Relaxed crystal structures

Sc4GeSe2 (Cmcm), relaxed in r2SCAN:
{"group": "Cmcm", "cell": {"a": 3.825, "b": 12.401, "c": 12.529}, "sites": [["Sc", "4a", 0, 0, 0], ["Sc", "4c", 0, 0.4531, 0.25], ["Sc", "8f", 0, 0.2769, 0.6284], ["Ge", "4c", 0, 0.1071, 0.25], ["Se", "8f", 0, 0.3625, 0.0623]]}

Sc2Ge3Te (Cmcm), relaxed in r2SCAN:
{"group": "Cmcm", "cell": {"a": 3.869, "b": 32.926, "c": 3.833}, "sites": [["Sc", "4c", 0, 0.0468, 0.25], ["Sc", "4c", 0, 0.3176, 0.25], ["Ge", "4c", 0, 0.4746, 0.25], ["Ge", "4c", 0, 0.8864, 0.25], ["Ge", "4c", 0, 0.6138, 0.25], ["Te", "4c", 0, 0.2136, 0.25]]}

Hf2ZnGe3Se (P4/nmm), relaxed in r2SCAN:
{"group": "P4/nmm", "origin": 2, "cell": {"a": 3.753, "c": 17.637}, "sites": [["Zn", "2a", 0.75, 0.25, 0], ["Ge", "2c", 0.25, 0.25, 0.103], ["Hf", "2c", 0.25, 0.25, 0.853], ["Ge", "4f", 0.75, 0.25, 0.269], ["Hf", "2c", 0.25, 0.25, 0.3903], ["Se", "2c", 0.25, 0.25, 0.5557]]}

Hf2ZnGeSi2Se (P4/nmm), relaxed in r2SCAN:
{"group": "P4/nmm", "origin": 2, "cell": {"a": 3.683, "c": 17.656}, "sites": [["Zn", "2a", 0.75, 0.25, 0], ["Ge", "2c", 0.25, 0.25, 0.104], ["Hf", "2c", 0.25, 0.25, 0.8506], ["Si", "4f", 0.75, 0.25, 0.2684], ["Hf", "2c", 0.25, 0.25, 0.3875], ["Se", "2c", 0.25, 0.25, 0.5566]]}

HfTaCuGe3Se (P4/nmm), relaxed in r2SCAN:
{"group": "P4/nmm", "origin": 2, "cell": {"a": 3.677, "c": 17.263}, "sites": [["Cu", "2a", 0.75, 0.25, 0], ["Ge", "2c", 0.25, 0.25, 0.0955], ["Ta", "2c", 0.25, 0.25, 0.8588], ["Ge", "4f", 0.75, 0.25, 0.26], ["Hf", "2c", 0.25, 0.25, 0.3837], ["Se", "2c", 0.25, 0.25, 0.5585]]}

HfTaCuGeSi2S (P4/nmm), relaxed in r2SCAN:
{"group": "P4/nmm", "origin": 2, "cell": {"a": 3.567, "c": 17.002}, "sites": [["Cu", "2a", 0.75, 0.25, 0], ["Ge", "2c", 0.25, 0.25, 0.1], ["Ta", "2c", 0.25, 0.25, 0.851], ["Si", "4f", 0.75, 0.25, 0.2661], ["Hf", "2c", 0.25, 0.25, 0.3915], ["S", "2c", 0.25, 0.25, 0.5565]]}

Ta2CuGeSi2As (P4/nmm), relaxed in r2SCAN:
{"group": "P4/nmm", "origin": 2, "cell": {"a": 3.559, "c": 16.824}, "sites": [["Cu", "2a", 0.75, 0.25, 0], ["Ge", "2c", 0.25, 0.25, 0.1011], ["Ta", "2c", 0.25, 0.25, 0.8495], ["Si", "4f", 0.75, 0.25, 0.2682], ["Ta", "2c", 0.25, 0.25, 0.3864], ["As", "2c", 0.25, 0.25, 0.5515]]}

ZrTaCuGeSi2Se (P4/nmm), relaxed in r2SCAN:
{"group": "P4/nmm", "origin": 2, "cell": {"a": 3.608, "c": 17.535}, "sites": [["Cu", "2a", 0.75, 0.25, 0], ["Ge", "2c", 0.25, 0.25, 0.0959], ["Ta", "2c", 0.25, 0.25, 0.8584], ["Si", "4f", 0.75, 0.25, 0.2548], ["Zr", "2c", 0.25, 0.25, 0.3767], ["Se", "2c", 0.25, 0.25, 0.563]]}

Hf2Ta2Cu2Ge2Si4SeS (P4mm), relaxed in r2SCAN:
{"group": "P4mm", "cell": {"a": 3.582, "c": 17.204}, "sites": [["Cu", "2c", 0.5, 0, 0], ["Ge", "1a", 0, 0, 0.0984], ["Ta", "1b", 0.5, 0.5, 0.1461], ["Si", "2c", 0.5, 0, 0.2617], ["Hf", "1a", 0, 0, 0.3852], ["S", "1b", 0.5, 0.5, 0.4378], ["Se", "1a", 0, 0, 0.5556], ["Hf", "1b", 0.5, 0.5, 0.6158], ["Si", "2c", 0.5, 0, 0.7384], ["Ta", "1a", 0, 0, 0.8539], ["Ge", "1b", 0.5, 0.5, 0.9016]]}

Hf2Ta2Cu2Ge2Si4SeS (P4mm), relaxed in r2SCAN:
{"group": "P4mm", "cell": {"a": 3.596, "c": 17.012}, "sites": [["Cu", "2c", 0.5, 0, 0], ["Si", "1a", 0, 0, 0.0938], ["Ta", "1b", 0.5, 0.5, 0.1395], ["Si", "2c", 0.5, 0, 0.2562], ["Hf", "1a", 0, 0, 0.3803], ["S", "1b", 0.5, 0.5, 0.4341], ["Se", "1a", 0, 0, 0.552], ["Hf", "1b", 0.5, 0.5, 0.6114], ["Ge", "2c", 0.5, 0, 0.7383], ["Ta", "1a", 0, 0, 0.8603], ["Si", "1b", 0.5, 0.5, 0.9069]]}

Hf2Ta2Cu2Ge2Si4SeS (P4/nmm), relaxed in r2SCAN:
{"group": "P4/nmm", "origin": 2, "cell": {"a": 3.577, "c": 34.619}, "sites": [["S", "2c", 0.25, 0.25, 0.9723], ["Hf", "2c", 0.25, 0.25, 0.0531], ["Si", "4f", 0.75, 0.25, 0.1147], ["Ta", "2c", 0.25, 0.25, 0.8279], ["Ge", "2c", 0.25, 0.25, 0.1961], ["Cu", "4f", 0.75, 0.25, 0.2452], ["Ge", "2c", 0.25, 0.25, 0.7057], ["Ta", "2c", 0.25, 0.25, 0.3182], ["Si", "4f", 0.75, 0.25, 0.3757], ["Hf", "2c", 0.25, 0.25, 0.5635], ["Se", "2c", 0.25, 0.25, 0.4676]]}
